Relaxed structures from a DFT study of anatase TiO2 with 1 Lu for Ti and 1 Ta for Ti in 8 formula units; lowest arrangement found, stress-free

They can include metastable forms, forms that only their symmetry keeps from distorting, and reference structures, such as a clean host or a free molecule. Many lattices were held, and may come from another functional. Learned potentials proposed many of the starting structures, and made any amorphous part.

A crystal, started in the anatase structure (1 Lu, 16 O, 1 Ta and 6 Ti atoms), loosely relaxed in PBEsol with the lattice free:
24
Lattice="3.8314 3.804 -0.0068 3.8309 -3.8035 0.0017 0.0061 0.0103 -9.9012" pbc="T T T"
Ti 3.843 3.75 -9.852
Ti 3.769 -0.053 -9.846
O 3.733 -1.968 -9.509
O 3.831 1.837 -9.513
O 3.777 -0.063 -7.919
O 3.792 3.744 -7.922
Ti 3.731 -1.964 -7.502
Ti 3.704 1.842 -7.506
O 1.866 1.851 -7.204
O 5.699 1.861 -7.116
O 3.687 -2.01 -5.57
O 3.87 1.793 -5.584
Ti 5.695 1.829 -5.126
Lu 1.863 1.786 -4.989
O 1.862 -0.258 -4.373
O 5.694 0.06 -4.388
O 1.87 1.799 -2.796
O 5.705 1.827 -2.608
Ti 1.87 -0.154 -2.402
Ta 5.7 -0.099 -2.38
O 3.771 -0.086 -1.977
O 3.8 3.714 -1.979
O 5.698 -0.127 -0.372
O 1.87 -0.032 -0.381

A crystal, started in the anatase structure (LuTaTi6O16), loosely relaxed in PBEsol with the lattice free:
{"group": "P2", "cell": {"a": 5.421, "b": 5.416, "c": 9.825, "beta": 90.42}, "sites": [["Lu", "1b", 0, 0.7507, 0.5], ["O", "2e", 0.0007, 0.7519, 0.2765], ["O", "2e", 0.0038, 0.2506, 0.7968], ["O", "2e", 0.2519, 0.0043, 0.0394], ["O", "2e", 0.2533, 0.5059, 0.961], ["O", "2e", 0.2655, 0.0148, 0.4419], ["O", "2e", 0.2667, 0.4871, 0.5566], ["O", "2e", 0.4977, 0.75, 0.2007], ["O", "2e", 0.498, 0.2506, 0.2802], ["Ta", "1a", 0, 0.2599, 0], ["Ti", "1c", 0.5, 0.7597, 0], ["Ti", "1d", 0.5, 0.2501, 0.5], ["Ti", "2e", 0.2389, 0.9837, 0.2482], ["Ti", "2e", 0.2728, 0.4878, 0.7507]]}

A crystal, started in the anatase structure (LuTaTi6O16), relaxed in PBEsol with the lattice free:
{"group": "P2", "cell": {"a": 5.416, "b": 5.415, "c": 9.802, "beta": 90.16}, "sites": [["Lu", "1c", 0.5, 0.0003, 0], ["O", "2e", 0.0001, 0.9992, 0.2998], ["O", "2e", 0.0022, 0.4995, 0.7836], ["O", "2e", 0.2382, 0.7392, 0.9411], ["O", "2e", 0.2389, 0.2622, 0.0605], ["O", "2e", 0.2474, 0.7472, 0.5378], ["O", "2e", 0.2505, 0.2493, 0.4626], ["O", "2e", 0.4995, 0.5003, 0.2998], ["O", "2e", 0.4998, 0.9998, 0.2263], ["Ta", "1a", 0, 0.5003, 0], ["Ti", "1b", 0, 0.0051, 0.5], ["Ti", "1d", 0.5, 0.5044, 0.5], ["Ti", "2e", 0.2423, 0.7416, 0.7366], ["Ti", "2e", 0.2624, 0.237, 0.2634]]}

A crystal, started in the anatase structure (LuTaTi6O16), relaxed in r2SCAN+rVV10 with the lattice free:
{"group": "P2", "cell": {"a": 5.418, "b": 5.418, "c": 9.784, "beta": 90.18}, "sites": [["Lu", "1c", 0.5, 0.9995, 0], ["O", "2e", 0.0005, 0.999, 0.2994], ["O", "2e", 0.0014, 0.4993, 0.7833], ["O", "2e", 0.2382, 0.7384, 0.9416], ["O", "2e", 0.2388, 0.2613, 0.0597], ["O", "2e", 0.2476, 0.7477, 0.5376], ["O", "2e", 0.2503, 0.2498, 0.4627], ["O", "2e", 0.4998, 0.9997, 0.7731], ["O", "2e", 0.5, 0.5001, 0.2993], ["Ta", "1a", 0, 0.4995, 0], ["Ti", "1b", 0, 0.0052, 0.5], ["Ti", "1d", 0.5, 0.5046, 0.5], ["Ti", "2e", 0.243, 0.7427, 0.737], ["Ti", "2e", 0.2617, 0.238, 0.263]]}

A crystal, started in the anatase structure (LuTaTi6O16), relaxed in LDA with the lattice free:
{"group": "P-4", "cell": {"a": 5.361, "c": 9.741}, "sites": [["Lu", "1b", 0, 0, 0.5], ["O", "2e", 0, 0, 0.2741], ["O", "2f", 0.5, 0.5, 0.2837], ["O", "2g", 0, 0.5, 0.2022], ["O", "2g", 0, 0.5, 0.8016], ["O", "4h", 0.243, 0.2793, 0.56], ["O", "4h", 0.2509, 0.7488, 0.0377], ["Ta", "1d", 0.5, 0.5, 0.5], ["Ti", "2g", 0, 0.5, 0.001], ["Ti", "4h", 0.2465, 0.2487, 0.7629]]}
